Relaxed structures: amorphous SiO2/HfO2 with an oxide layer of 75% Ga and 25% Mg

Each slab has the added oxide between SiO2 below and HfO2 above. Learned potentials melted, quenched and relaxed it. DFT then relaxed only its middle, for up to 12 steps.

A slab (Ga6Hf24Mg2O107Si24), relaxed in r2SCAN:
163
Lattice="10.5 0 0 0 10.5 0 0 0 29" pbc="T T F"
O 2.996 5.014 5.347
O 5.366 3.873 5.748
O 5.246 6.572 5.687
Si 4.455 5.193 6.05
O 0.257 4.085 6.311
O 7.318 8.254 6.282
Si 1.819 4.564 6.414
O 7.016 1.911 6.486
O 10.146 8.079 6.636
Si 5.887 7.631 6.772
O 3.101 0.407 6.868
O 2.465 3.141 6.935
Si 5.922 2.995 7.008
O 4.772 8.794 7.025
O 1.563 6.036 7.078
Si 8.675 8.676 7.12
O 8.685 10.321 7.169
Si 8.118 1.306 7.52
Si 0.922 7.451 7.517
O 2.119 8.527 7.454
Si 3.167 1.871 7.616
O 9.255 2.443 7.631
Si 3.418 9.474 7.601
O 4.248 5.209 7.707
O 4.739 2.2 7.764
Si 10.026 3.853 7.764
O 6.521 4.073 8.099
O 6.17 6.789 8.145
O 9.201 5.213 8.165
O 8.483 7.932 8.545
Si 5.619 5.339 8.618
O 7.323 1.287 8.935
O 0.644 3.569 8.918
O 0.328 7.123 9.01
O 2.486 1.594 9.071
Si 9.276 6.598 9.064
O 3.622 9.763 9.203
Si 3.413 0.619 10.051
O 5.086 5.343 10.127
O 4.901 1.186 10.297
Si 6.498 1.424 10.305
Si 1.093 3.699 10.501
O 8.711 6.401 10.54
O 6.702 2.989 10.633
O 2.65 4.241 10.74
O 10.469 4.635 11.223
O 0.913 2.295 11.277
Si 4 5.011 11.3
O 2.681 0.41 11.47
O 7.07 0.521 11.538
Si 9.173 5.441 11.747
O 3.515 6.384 12.02
Si 6.602 3.652 12.082
O 7.822 4.682 12.177
Si 1.467 1.154 12.271
O 5.022 4.145 12.325
O 0.34 0.069 12.635
Si 6.773 0.682 13.145
O 9.601 6.247 13.05
O 6.874 2.507 13.199
O 2.034 1.857 13.627
Si 3.709 6.745 13.611
O 6.528 9.526 13.646
O 5.194 0.98 13.711
O 5.35 6.668 13.759
Ga 9.817 10.116 14.008
O 8.276 0.755 14.083
O 3.466 8.359 14.104
Si 9.948 7.097 14.342
O 0.921 7.686 14.275
O 9.001 8.468 14.325
Ga 4.67 9.83 14.389
O 2.899 5.725 14.492
Mg 5.496 2.817 14.597
O 6.807 4.714 14.881
Si 2.583 1.674 15.146
Si 6.07 6.166 15.101
Ga 1.925 8.861 15.244
O 3.021 0.06 15.274
Ga 7.331 8.958 15.272
O 3.735 2.803 15.452
O 0.38 10.05 15.564
O 9.735 6.07 15.656
O 7.159 7.191 15.686
Ga 8.07 1.438 15.858
Mg 3.314 4.71 16.027
O 5.574 9.559 16.013
O 9.083 2.99 16.069
Ga 8.287 4.725 16.056
O 1.416 2.018 16.23
O 4.929 6.008 16.247
O 6.414 2.161 16.301
O 8.327 10.156 16.484
O 1.427 8.107 17.042
O 1.716 4.708 17.325
Hf 10.294 9.723 17.446
Hf 0.252 2.941 17.489
O 7.167 5.069 17.549
Hf 0.355 6.347 17.585
O 3.984 1.007 17.822
O 9.464 7.916 17.821
O 9.682 4.68 17.857
O 4.005 7.987 17.895
Hf 5.176 9.718 17.916
O 9.782 1.168 17.964
Hf 5.41 2.51 18.023
O 4.348 4.323 17.95
Hf 5.468 6.353 18.199
O 6.5 8.238 18.336
O 6.464 0.596 18.647
O 1.454 9.94 18.906
O 1.585 2.729 19.081
O 6.933 2.936 19.233
Hf 2.798 4.52 19.236
O 1.574 6.396 19.232
Hf 2.596 8.157 19.227
Hf 8.152 4.616 19.311
Hf 2.713 1.055 19.373
Hf 8.234 1.21 19.373
Hf 8.144 7.858 19.389
O 6.849 6.189 19.726
O 9.008 9.777 19.716
O 4.045 2.706 19.836
O 9.358 2.882 19.837
O 4.065 6.2 19.761
O 9.398 6.288 19.827
O 3.957 9.784 19.807
O 8.115 1.052 21.445
O 8.116 4.529 21.447
O 8.129 8.04 21.442
O 2.864 1.052 21.456
O 2.865 4.53 21.454
O 2.878 8.04 21.451
O 0.156 8.039 21.642
O 5.404 8.039 21.639
O 0.145 1.042 21.652
O 5.393 1.042 21.651
O 0.145 4.535 21.652
O 5.394 4.535 21.651
Hf 4.277 2.789 21.942
Hf 9.529 2.788 21.935
Hf 4.289 6.288 21.933
Hf 9.541 6.287 21.928
Hf 4.289 9.79 21.935
Hf 9.541 9.789 21.927
Hf 1.619 1.04 23.043
Hf 6.872 1.041 23.034
Hf 1.62 4.535 23.042
Hf 6.872 4.535 23.035
Hf 1.627 8.037 23.035
Hf 6.878 8.038 23.027
O 2.915 2.791 23.424
O 8.166 2.79 23.414
O 2.923 6.288 23.406
O 8.173 6.287 23.397
O 2.923 9.791 23.407
O 8.174 9.792 23.396
O 0.471 2.788 23.465
O 5.724 2.79 23.463
O 0.482 6.291 23.459
O 5.733 6.293 23.455
O 0.481 9.785 23.458
O 5.735 9.786 23.457

A slab (Ga6Hf24Mg2O107Si24), relaxed in r2SCAN:
163
Lattice="10.5 0 0 0 10.5 0 0 0 29" pbc="T T F"
O 10.183 8.895 5.408
O 0.717 1.18 5.632
O 9.416 6.224 5.68
O 10.373 3.712 5.757
O 7.665 4.291 6.029
O 4.187 0.811 6.126
Si 0.645 10.102 6.104
O 5.076 3.48 6.171
Si 9.2 7.764 6.174
O 7.568 8.087 6.228
O 2.51 2.918 6.308
Si 9.216 4.729 6.333
O 2.205 9.547 6.259
Si 0.905 2.618 6.434
O 4.89 8.663 6.581
Si 3.995 2.358 6.7
O 5.842 6.102 6.739
Si 6.223 4.49 6.777
Si 3.746 9.859 6.8
Si 6.169 7.696 7.037
O 10.27 10.38 7.437
O 9.73 7.758 7.709
O 9.373 4.705 7.963
O 0.59 2.769 8.054
O 4.166 2.169 8.321
O 6.368 3.982 8.305
O 3.679 10.112 8.42
Si 9.988 9.17 8.451
O 6.127 0.39 8.602
O 6.428 7.874 8.661
Si 10.389 3.931 8.976
Si 4.596 0.791 9.083
O 0.977 9.071 9.071
O 8.571 9.499 9.128
O 0.95 5.053 9.396
Si 7.39 0.032 9.65
Si 6.089 4.145 9.88
O 5.466 5.625 9.985
Si 6.496 7.936 10.236
O 9.831 3.161 10.26
O 7.932 1.353 10.361
O 2.97 6.288 10.361
O 4.351 0.805 10.683
O 5.024 3.209 10.656
O 7.442 3.94 10.712
Si 1.445 5.847 10.697
Si 1.151 8.809 10.674
O 6.707 9.514 10.771
O 7.642 7.033 10.9
O 0.675 7.266 10.874
Si 4.409 6.264 11.032
Si 8.495 2.741 11.073
O 5.079 7.778 11.059
O 2.583 9.019 11.424
O 0.197 9.875 11.505
Si 4.383 2.126 11.669
O 1.286 4.909 11.976
O 2.963 2.586 12.231
O 4.44 5.565 12.43
Si 8.097 7.112 12.462
O 8.724 2.668 12.634
O 9.328 8.114 12.579
Mg 5.598 9.11 12.601
O 5.464 1.753 12.859
O 8.495 5.655 13.01
Si 10.252 9.337 12.995
Si 2.604 9.181 13.061
Hf 1.585 3.525 13.349
O 6.949 7.877 13.332
O 2.705 0.173 13.606
O 3.959 8.429 13.559
O 1.139 8.653 13.628
Mg 7.632 3.767 13.811
O 9.521 10.34 14.028
Ga 4.5 5.204 14.164
O 6.102 10.098 14.317
Si 5.675 1.178 14.393
O 3.005 4.173 14.518
O 0.609 5.053 14.56
Ga 9.458 5.772 14.615
O 6.118 4.748 14.678
O 0.937 2.082 14.756
O 6.968 1.986 15.046
Ga 7.456 8.646 15.071
O 9.128 7.513 15.174
O 4.386 1.547 15.268
Ga 9.953 1.083 15.392
O 8.502 4.472 15.445
O 3.804 6.482 15.355
Ga 4.512 8.174 15.403
Hf 2.533 0.779 15.516
Hf 2.045 5.671 15.828
O 6.213 7.539 15.912
O 3.663 9.583 16.2
O 0.68 10.384 16.202
Hf 7 5.442 16.435
O 1.229 7.307 16.458
Hf 10.303 8.595 16.489
O 8.313 9.544 16.512
Si 7.208 2.008 16.702
O 8.86 1.786 16.83
O 6.639 3.441 17.266
O 6.29 0.849 17.411
O 2.846 1.157 17.518
O 2.314 4.756 17.454
O 8.581 6.076 17.539
Hf 4.54 10.476 17.935
O 5.719 5.59 18.02
O 9.866 8.486 18.426
Ga 8.194 9.553 18.392
O 4.849 8.631 18.455
O 0.888 3.215 19.277
Hf 5.987 3.974 19.32
Hf 9.138 6.737 19.269
O 7.459 8.134 19.268
Hf 2.32 1.724 19.389
O 3.789 3.308 19.428
Hf 2.253 4.837 19.356
Hf 5.674 7.14 19.375
O 8.229 0.473 19.482
Hf 9.439 2.064 19.451
O 7.726 3.101 19.577
O 3.936 0.469 19.783
O 0.551 0.736 19.827
O 0.466 5.846 19.787
O 7.311 5.678 19.924
O 4.046 5.861 19.898
O 5.779 1.848 21.493
O 2.279 1.85 21.493
O 9.285 1.853 21.495
O 2.278 7.1 21.491
O 5.782 7.097 21.489
O 9.29 7.102 21.492
O 2.276 4.572 21.69
O 5.778 4.57 21.686
O 9.279 4.573 21.686
O 2.28 9.823 21.693
O 5.779 9.82 21.687
O 9.281 9.823 21.691
Hf 0.53 0.438 21.979
Hf 4.029 0.436 21.978
Hf 7.529 0.435 21.978
Hf 0.528 5.69 21.976
Hf 4.026 5.685 21.972
Hf 7.528 5.685 21.974
Hf 2.275 3.1 23.078
Hf 5.776 3.099 23.078
Hf 9.279 3.102 23.078
Hf 2.28 8.349 23.078
Hf 5.779 8.346 23.076
Hf 9.282 8.351 23.08
O 7.525 1.803 23.45
O 4.03 7.051 23.445
O 7.53 7.053 23.445
O 0.529 1.808 23.451
O 4.027 1.803 23.451
O 4.027 4.244 23.499
O 7.527 4.246 23.501
O 0.525 4.25 23.505
O 0.529 7.056 23.452
O 0.531 9.498 23.508
O 4.031 9.493 23.503
O 7.527 9.495 23.504

A slab (Ga6Hf24Mg2O107Si24), relaxed in r2SCAN:
163
Lattice="10.5 0 0 0 10.5 0 0 0 28" pbc="T T F"
O 1.71 0.561 5.045
O 2.025 3.406 5.172
O 2.77 6.049 5.435
O 9.518 6.581 5.425
O 8.828 3.955 5.483
O 4.935 7.755 5.548
O 10.242 9.147 5.519
O 2.35 8.626 5.553
Si 1.447 2 5.766
O 10.325 1.927 5.888
Si 1.227 9.735 5.888
O 7.623 1.511 5.993
Si 3.375 7.465 6.003
Si 2.111 4.739 6.148
O 7.717 8.217 6.099
Si 9.323 7.994 6.207
Si 8.882 2.516 6.26
Si 9.522 5.212 6.267
Si 6.15 8.318 6.519
O 0.576 4.932 6.647
O 5.924 9.937 6.612
Si 6.875 0.625 7.159
O 2.175 1.933 7.223
O 3.033 4.495 7.444
O 1.116 10.161 7.478
O 8.635 5.38 7.635
O 3.365 7.484 7.628
O 9.944 7.774 7.713
O 8.842 2.826 7.858
O 5.944 7.46 7.899
O 8.086 10.448 8.005
O 5.98 1.523 8.152
Si 1.67 0.915 8.375
Si 8.258 4.146 8.61
Si 4.543 7.228 8.718
O 6.67 3.954 8.833
Si 3.368 4.474 8.994
O 2.889 0.09 9.109
O 4.198 3.116 9.062
Si 5.718 2.706 9.185
Si 10.407 8.13 9.234
O 1.501 8.282 9.337
O 4.305 5.755 9.367
O 1.053 1.805 9.538
Si 8.436 10.474 9.604
O 9.688 9.489 9.758
O 4.133 8.338 9.858
O 2.13 4.205 10.009
Si 2.688 9.209 9.96
O 8.916 3.989 10.108
O 8.864 1.385 10.264
O 9.974 6.964 10.261
O 7.066 9.963 10.342
O 5.793 2.261 10.739
Si 1.711 2.773 10.698
Si 9.295 2.732 11.085
O 3.066 2.167 11.429
O 2.401 9.509 11.482
O 0.352 2.913 11.571
Si 4.626 1.864 11.811
Si 6.399 9.98 11.81
Si 9.814 6.755 11.862
O 4.928 0.257 11.995
O 8.4 5.995 12.024
O 5.87 8.501 12.203
O 0.448 5.716 12.424
O 8.457 2.602 12.511
Mg 3.812 8.819 12.454
O 9.941 8.108 12.723
O 7.438 0.146 12.823
O 5.712 5.68 12.929
O 2.71 4.555 12.975
O 5.065 2.667 13.173
O 2.583 7.208 13.2
Si 1.755 5.793 13.327
O 9.997 0.645 13.384
Si 8.504 1.228 13.443
Ga 4.424 4.423 13.421
Ga 7.558 5.412 13.452
Ga 5.78 7.415 13.669
Ga 10.28 9.432 13.867
O 7.351 7.031 14.465
O 4.427 8.339 14.472
O 7.837 4.316 14.842
O 7.88 1.483 14.947
Mg 6.372 2.87 14.901
O 1.433 5.897 14.977
O 8.829 9.391 15.09
O 4.875 4.426 15.159
Hf 2.638 7.759 15.19
O 1.131 9.162 15.171
Ga 8.303 7.799 15.775
Hf 8.237 0.106 16.641
O 9.42 6.586 16.63
O 10.097 1.139 16.777
O 6.435 3.428 16.806
O 10.057 3.959 16.756
Hf 8.144 4.732 16.799
O 3.148 6.455 16.771
O 3.064 9.056 16.807
O 6.163 0.69 16.914
O 2.893 3.822 16.855
O 2.951 0.979 16.988
Hf 1.288 4.938 16.964
O 6.476 6.03 16.991
Hf 4.749 4.809 17.071
O 7.278 8.687 17.091
Hf 1.165 10.218 17.197
Ga 4.505 10.364 17.408
O 9.734 9.298 17.552
Hf 9.979 2.445 18.342
Hf 6.41 2.198 18.406
Hf 2.913 2.408 18.414
Hf 6.414 7.438 18.414
Hf 10.027 7.56 18.419
Hf 3.119 7.689 18.414
O 8.211 3.524 18.485
O 4.854 8.797 18.463
O 1.185 3.538 18.611
O 4.704 3.47 18.607
O 1.139 6.22 18.586
O 1.349 8.713 18.588
O 8.174 0.972 18.697
O 1.161 0.989 18.869
O 4.651 0.999 18.949
O 4.676 6.243 18.861
O 8.247 6.547 18.927
O 2.947 2.166 20.527
O 6.448 2.174 20.532
O 9.941 2.17 20.521
O 2.956 7.415 20.522
O 6.463 7.422 20.526
O 9.947 7.416 20.517
O 2.953 4.888 20.723
O 6.452 4.894 20.729
O 9.951 4.888 20.719
O 2.955 10.139 20.714
O 6.453 10.143 20.721
O 9.949 10.143 20.711
Hf 1.2 0.755 21
Hf 4.703 0.758 21.013
Hf 8.2 0.762 21.006
Hf 1.202 6.001 21.004
Hf 4.703 6.006 21.011
Hf 8.205 6.009 21.008
Hf 2.948 3.417 22.114
Hf 6.45 3.423 22.119
Hf 9.948 3.418 22.11
Hf 2.954 8.669 22.105
Hf 6.458 8.671 22.111
Hf 9.953 8.67 22.101
O 1.193 2.121 22.476
O 4.696 2.124 22.488
O 8.201 2.128 22.484
O 1.2 4.564 22.538
O 4.697 4.567 22.543
O 8.202 4.572 22.54
O 1.202 7.373 22.47
O 4.708 7.374 22.481
O 8.212 7.378 22.483
O 1.204 9.815 22.525
O 4.703 9.815 22.535
O 8.206 9.821 22.533

A slab (Ga6Hf24Mg2O107Si24), relaxed in r2SCAN:
163
Lattice="10.5 0 0 0 10.5 0 0 0 29" pbc="T T F"
O 8.546 9.016 5.432
O 9.991 1.163 5.629
O 8.214 6.169 5.662
O 1.482 3.083 6.058
O 9.409 3.753 6.075
Si 7.879 7.685 6.196
Si 9.007 10.452 6.184
O 6.736 4.058 6.258
O 2.165 5.665 6.341
O 7.59 0.715 6.4
Si 10.462 2.546 6.418
O 6.249 7.796 6.351
Si 8.198 4.75 6.505
O 3.49 7.952 6.644
O 4.088 3.887 6.678
Si 2.477 4.132 6.826
O 5.176 10.099 6.867
Si 4.969 8.501 7.089
Si 2.273 7.023 7.239
Si 5.566 3.624 7.306
O 0.841 7.789 7.288
Si 6.334 0.602 7.419
O 9.816 9.944 7.509
O 5.664 2.043 7.619
O 8.616 7.689 7.633
O 10.492 2.224 8.001
Si 10.016 8.405 8.01
O 8.33 4.993 8.122
O 2.137 4.033 8.41
O 5.89 4.426 8.705
O 4.992 8.235 8.678
O 6.987 0.029 8.784
O 2.608 6.528 8.764
O 0.94 0.37 9.397
Si 7.31 4.896 9.386
O 2.661 8.896 9.412
Si 10.46 1.635 9.462
O 0.134 8.361 9.609
O 8.976 1.3 9.916
Si 1.479 4.04 9.888
Si 4.038 8.03 9.947
O 0.407 5.247 10.03
Ga 1.347 6.746 10.096
Si 1.341 9.525 10.066
Si 7.718 0.331 10.181
O 7.207 6.218 10.335
O 0.717 2.704 10.369
O 7.758 3.707 10.419
O 4.405 6.548 10.459
O 8.347 9.562 10.965
O 6.574 1.025 11.094
O 2.615 4.178 11.081
O 4.085 8.86 11.4
O 2.139 7.116 11.721
O 1.514 9.619 11.657
Si 8.08 3.685 12.001
Si 7.069 6.337 11.989
Ga 4.024 5.916 12.076
Si 2.681 8.614 12.237
O 9.355 2.832 12.397
O 8.154 5.213 12.539
O 7.31 7.842 12.516
Si 8.274 9.163 12.569
Si 6.575 1.19 12.699
Si 2.458 3.724 12.676
O 5.735 5.756 12.675
O 3.049 2.248 12.905
O 6.908 2.834 12.882
O 0.97 3.795 13.232
O 7.64 0.073 13.251
O 9.615 8.781 13.328
O 3.31 4.894 13.386
O 5.221 0.965 13.48
Si 10.202 2.998 13.804
O 2.907 8.574 13.769
Si 3.941 1.707 14.173
O 10.23 1.423 14.317
Mg 6.442 3.698 14.689
O 9.344 3.894 14.838
O 3.161 0.514 14.92
O 4.517 3.022 14.96
Ga 9.821 8.532 15.161
Ga 1.381 0.816 15.339
O 3.752 6.515 15.545
O 1.542 2.599 15.687
Hf 3.536 8.397 15.658
Hf 8.763 0.978 15.792
O 7.222 2.282 15.779
Ga 4.011 4.734 15.761
O 0.807 9.6 15.751
O 8.439 9.589 15.815
O 9.745 6.879 15.884
O 5.896 4.903 16.139
Ga 9.646 5.127 16.169
O 5.249 9.113 16.293
O 10.142 1.373 17.198
O 3.068 4.163 17.296
O 2.567 8.291 17.401
O 0.2 4.413 17.486
O 8.162 4.564 17.464
Hf 1.377 2.776 17.644
O 2.263 0.832 17.668
O 7.749 0.78 17.685
Hf 6.687 2.652 17.753
Hf 6.548 5.915 17.842
O 7.354 7.809 17.763
Mg 1.197 9.647 17.773
Hf 6.399 9.665 17.81
O 5.265 1.287 18.065
O 4.759 6.471 18.527
O 5.652 4.105 18.707
O 10.069 9.546 18.82
Hf 3.623 0.735 19.104
Hf 9.228 0.945 19.125
Hf 3.758 4.605 19.122
Hf 3.441 7.891 19.137
O 4.84 9.437 19.052
Hf 9.388 4.497 19.171
O 10.107 6.351 19.193
Hf 8.904 7.9 19.178
O 10.443 2.641 19.359
O 7.828 2.628 19.474
O 2.786 2.711 19.476
O 7.617 6.029 19.627
O 2.501 6.128 19.658
O 2.351 9.636 19.66
O 7.64 9.657 19.65
O 3.636 0.891 21.255
O 8.888 0.894 21.264
O 3.635 4.395 21.256
O 8.885 4.397 21.264
O 3.637 7.894 21.255
O 8.888 7.893 21.262
O 1.109 0.899 21.454
O 6.361 0.901 21.454
O 1.107 4.398 21.452
O 6.36 4.4 21.455
O 1.109 7.897 21.453
O 6.361 7.9 21.456
Hf 2.223 2.649 21.739
Hf 7.475 2.649 21.746
Hf 2.224 6.148 21.74
Hf 7.475 6.149 21.748
Hf 2.225 9.648 21.74
Hf 7.476 9.649 21.747
Hf 4.887 0.897 22.84
Hf 10.14 0.898 22.847
Hf 4.888 4.398 22.841
Hf 10.14 4.398 22.846
Hf 4.888 7.898 22.841
Hf 10.14 7.897 22.846
O 3.593 2.646 23.21
O 8.844 2.65 23.219
O 3.595 6.149 23.211
O 8.845 6.15 23.222
O 3.595 9.646 23.213
O 8.846 9.645 23.221
O 0.786 2.649 23.267
O 6.034 2.648 23.268
O 0.788 6.147 23.266
O 6.035 6.148 23.269
O 0.787 9.649 23.266
O 6.034 9.65 23.268

A slab (Ga6Hf24Mg2O107Si24), relaxed in r2SCAN:
163
Lattice="10.5 0 0 0 10.5 0 0 0 29" pbc="T T F"
O 1.194 2.421 5.397
O 9.444 0.815 5.756
O 3.773 2.955 5.822
O 1.853 4.984 5.779
O 1.628 7.661 5.875
O 5.391 8.342 6.031
Si 2.246 3.444 6.115
O 3.962 6.274 6.101
O 7.312 9.922 6.056
O 5.031 0.62 6.171
Si 0.433 1.247 6.219
O 1.341 10.381 6.176
O 9.752 8.802 6.345
Si 2.404 6.354 6.47
O 6.418 5.698 6.602
Si 0.856 8.887 6.613
Si 5.823 9.786 6.644
Si 8.786 10.09 6.608
Si 4.861 2.137 6.729
O 6.269 3.005 6.741
Si 5.295 6.881 6.744
Si 6.443 4.4 7.594
O 0.125 1.775 7.722
O 2.088 3.343 7.713
O 2.34 6.485 8.099
O 1.108 8.76 8.211
O 8.699 10.322 8.224
O 4.353 1.982 8.28
O 5.27 7.155 8.346
O 5.719 9.681 8.273
O 5.158 4.375 8.589
O 7.704 4.504 8.625
Si 0.986 2.712 8.702
Si 1.553 7.498 9.112
Si 5.941 8.342 9.202
O 0.121 3.906 9.349
Si 4.858 3.043 9.469
O 7.54 8.158 9.47
Si 8.391 9.6 9.588
O 1.648 1.761 9.804
O 0.308 6.617 9.762
Mg 8.097 3.739 10.248
O 6.313 2.58 10.259
O 2.508 7.86 10.371
O 9.671 9.108 10.38
Si 0.168 5.101 10.469
O 5.033 8.514 10.511
O 3.832 3.337 10.633
O 7.62 10.48 10.687
Mg 9.039 7.256 10.87
O 9.165 5.252 11.052
Si 0.937 1.327 11.178
O 9.84 1.595 11.168
Si 3.751 8.028 11.415
Ga 6.439 1.175 11.45
O 1.32 4.839 11.546
O 1.028 10.272 11.641
Ga 2.648 3.612 11.916
Hf 9.385 10.296 12.179
O 5.058 0.597 12.335
O 4.117 6.674 12.264
O 1.802 2.013 12.362
O 9.027 8.244 12.643
O 3.45 9.123 12.604
O 6.204 8.099 12.85
O 7.731 1.014 12.98
O 6.19 5.394 13.266
Si 5.362 6.818 13.392
Ga 5.408 9.678 13.408
Hf 2.123 10.43 13.49
O 8.004 3.493 13.607
O 2.911 4.173 13.642
O 0.39 6.832 13.749
O 10.399 0.145 13.851
Si 9.398 7.382 13.96
Si 7.426 4.907 14.205
O 8.456 6.121 14.235
Si 7.598 2.03 14.263
Hf 1.427 5.333 14.469
O 3.142 1.18 14.579
O 6.073 2.323 14.822
O 4.949 7.074 14.917
Ga 3.248 2.877 14.975
O 10.466 4.049 14.951
O 1.675 9.291 15.024
O 5.826 9.819 15.129
O 9.187 8.387 15.252
O 8.343 1.458 15.577
O 6.993 4.576 15.749
O 2.361 6.375 15.818
Hf 0.053 10.181 15.838
O 4.408 3.904 15.959
Si 5.923 3.4 16.066
O 0.531 1.547 16.206
Si 0.423 3.163 16.247
O 2.006 3.709 16.197
Ga 5.469 8.371 16.184
Si 8.651 8.137 16.858
Ga 2.332 7.898 16.994
O 7.121 7.614 17.063
O 8.876 9.758 17.219
Hf 7.507 0.899 17.401
O 4.065 8.474 17.407
O 1.121 9.316 17.436
O 6.147 2.631 17.483
Hf 3.213 5.084 17.504
O 9.807 7.229 17.45
O 10.218 3.599 17.602
O 6.121 10.106 17.736
O 5.007 5.763 17.805
O 1.917 6.446 18.27
O 3.383 3.513 18.703
O 8.401 1.739 18.887
Hf 6.527 6.323 18.981
O 8.412 5.872 19.127
Hf 10.358 6.348 19.235
Hf 4.916 9.692 19.249
O 3.04 10.206 19.235
Hf 1.193 9.892 19.339
Hf 9.963 2.807 19.436
Hf 5.064 2.929 19.418
O 0.623 1.253 19.785
O 5.957 8.047 19.844
O 5.626 1.056 19.859
O 6.085 4.53 19.911
O 0.465 4.551 19.917
O 0.591 8.104 19.94
O 4.611 2.851 21.547
O 9.861 2.852 21.545
O 4.61 6.354 21.546
O 9.86 6.354 21.544
O 4.61 9.851 21.544
O 9.861 9.854 21.544
O 1.889 2.845 21.742
O 7.139 2.846 21.742
O 1.889 6.343 21.741
O 7.139 6.344 21.743
O 1.889 9.845 21.741
O 7.139 9.845 21.741
Hf 0.775 1.095 22.03
Hf 6.026 1.094 22.029
Hf 0.776 4.595 22.029
Hf 6.026 4.596 22.031
Hf 0.776 8.095 22.027
Hf 6.026 8.095 22.03
Hf 3.362 2.844 23.131
Hf 8.613 2.845 23.131
Hf 3.361 6.344 23.131
Hf 8.612 6.345 23.129
Hf 3.362 9.843 23.129
Hf 8.612 9.845 23.13
O 4.657 1.096 23.502
O 9.908 1.1 23.503
O 4.657 4.599 23.502
O 9.908 4.6 23.5
O 4.657 8.099 23.503
O 9.908 8.1 23.5
O 2.217 1.094 23.555
O 7.467 1.095 23.554
O 2.216 4.593 23.556
O 7.467 4.595 23.558
O 2.216 8.093 23.554
O 7.467 8.095 23.555

A slab (Ga6Hf24Mg2O107Si24), relaxed in r2SCAN:
163
Lattice="10.5 0 0 0 10.5 0 0 0 28" pbc="T T F"
O 4.05 3.231 5.089
O 6.595 4.036 5.162
O 1.349 4.02 5.342
O 7.47 6.649 5.352
O 6.12 1.372 5.499
O 5.039 7.69 5.507
O 3.249 5.728 5.572
Si 5.555 2.891 5.674
O 6.96 9.418 5.709
Si 2.902 4.169 5.822
O 9.084 4.483 5.761
Si 7.578 5.099 5.926
Si 6.583 7.89 5.989
O 8.576 0.774 6.18
Si 0.034 3.964 6.326
Si 3.808 7.034 6.336
Si 7.029 0.372 6.435
O 2.605 8.134 6.446
O 0.008 2.388 6.714
O 0.534 10.145 6.678
Si 9.966 0.881 6.991
O 5.448 2.96 7.28
Si 1.488 8.949 7.332
O 2.979 3.756 7.413
O 0.316 5.029 7.518
O 6.995 5.216 7.462
O 6.71 7.757 7.613
O 4.504 6.445 7.71
O 0.514 7.755 7.888
O 6.599 0.377 8.059
Si 4.164 3.02 8.237
Si 6.077 6.374 8.18
O 2.411 9.719 8.417
O 9.461 0.794 8.52
Si 0.559 6.25 8.529
O 3.743 1.508 8.646
O 2.137 6.393 9.143
Si 2.552 0.635 9.232
O 1.223 1.549 9.326
Si 6.69 0.05 9.648
O 4.255 3.798 9.628
O 10.289 5.729 9.843
O 5.994 6.178 9.752
Si 10.231 1.245 9.881
O 5.286 9.934 10.149
O 7.775 9.463 10.197
O 6.95 1.492 10.38
O 7.492 4.178 10.411
O 9.415 2.486 10.512
Si 2.739 6.749 10.62
O 2.953 0.29 10.759
O 8.139 6.854 10.796
O 3.446 8.175 10.806
Si 7.861 2.705 10.936
Si 7.036 5.662 10.881
O 10.333 0.14 11.033
O 1.783 4.126 10.964
Si 3.473 4.098 11.042
Si 4.053 9.628 11.131
Si 0.613 5.278 11.192
O 3.798 5.692 11.236
Si 7.936 8.344 11.389
O 1.444 6.637 11.631
O 4.056 3.121 12.134
O 9.304 8.623 12.22
O 10.004 4.878 12.262
O 6.542 5.548 12.414
Si 10.404 9.775 12.39
O 6.742 8.393 12.474
O 7.719 2.722 12.582
Mg 3.669 1.364 12.741
O 4.186 9.881 12.7
O 1.38 9.378 12.794
Ga 6.025 6.987 13.44
O 1.949 1.57 13.524
Mg 2.979 8.511 13.58
O 9.914 0.073 13.803
Hf 8.972 4.195 13.753
Ga 6.473 2.419 13.974
O 4.944 1.487 14.327
O 4.486 7.498 14.313
O 10.143 2.924 14.414
Ga 1.276 0.167 14.497
Ga 1.444 2.905 14.662
O 7.083 3.939 14.8
O 7.434 1.294 15.144
Hf 8.423 9.922 15.126
O 2.048 4.487 15.23
O 9.35 5.61 15.166
O 6.682 6.545 15.171
O 2.017 9.179 15.235
O 9.53 8.303 15.381
O 6.506 9.279 15.383
Ga 5.309 0.205 15.591
O 1.499 1.433 16.026
Si 9.83 6.888 16.077
Hf 5.33 7.65 16.265
Hf 7.384 5.064 16.456
O 4.129 9.555 16.613
O 0.84 6.814 16.732
O 3.497 6.893 16.791
O 8.744 0.164 16.923
O 8.736 3.477 16.93
Hf 2.411 5.183 17.011
Hf 2.244 8.522 17.084
Hf 7.452 1.895 17.173
O 3.515 3.412 17.151
O 8.639 6.717 17.197
O 5.724 0.881 17.329
O 6.094 6.159 17.584
O 6.274 3.555 17.679
Hf 2.05 2.128 17.775
O 0.991 4.011 17.926
O 0.796 9.572 17.875
O 6.057 8.584 18.245
Ga 4.69 3.832 18.608
Hf 4.737 10.097 18.646
Hf 9.787 10.413 18.647
Hf 9.72 3.519 18.675
O 0.352 1.707 18.756
Hf 7.451 7.135 18.766
O 3.447 1.382 19.002
O 8.382 1.742 19.012
O 3.422 5.085 19.034
O 3.232 8.869 18.956
O 8.441 5.14 19.136
O 8.597 8.758 19.132
O 4.648 3.428 20.747
O 9.897 3.429 20.741
O 4.646 6.926 20.74
O 9.895 6.928 20.735
O 4.651 10.432 20.746
O 9.899 10.432 20.739
O 2.118 3.429 20.941
O 7.367 3.426 20.939
O 2.114 6.929 20.93
O 7.365 6.928 20.929
O 2.121 10.431 20.94
O 7.368 10.427 20.937
Hf 3.235 1.681 21.231
Hf 8.483 1.678 21.224
Hf 3.231 5.18 21.224
Hf 8.482 5.178 21.218
Hf 3.232 8.678 21.222
Hf 8.482 8.677 21.216
Hf 0.643 3.429 22.329
Hf 5.895 3.427 22.332
Hf 0.643 6.928 22.322
Hf 5.895 6.926 22.324
Hf 0.645 10.428 22.327
Hf 5.896 10.425 22.331
O 4.597 1.681 22.71
O 9.846 1.681 22.701
O 1.787 5.181 22.748
O 4.596 5.181 22.702
O 7.04 5.179 22.746
O 9.844 5.184 22.697
O 1.789 8.675 22.746
O 4.598 8.677 22.697
O 7.041 8.674 22.746
O 9.847 8.679 22.692
O 1.788 1.679 22.754
O 7.04 1.675 22.75
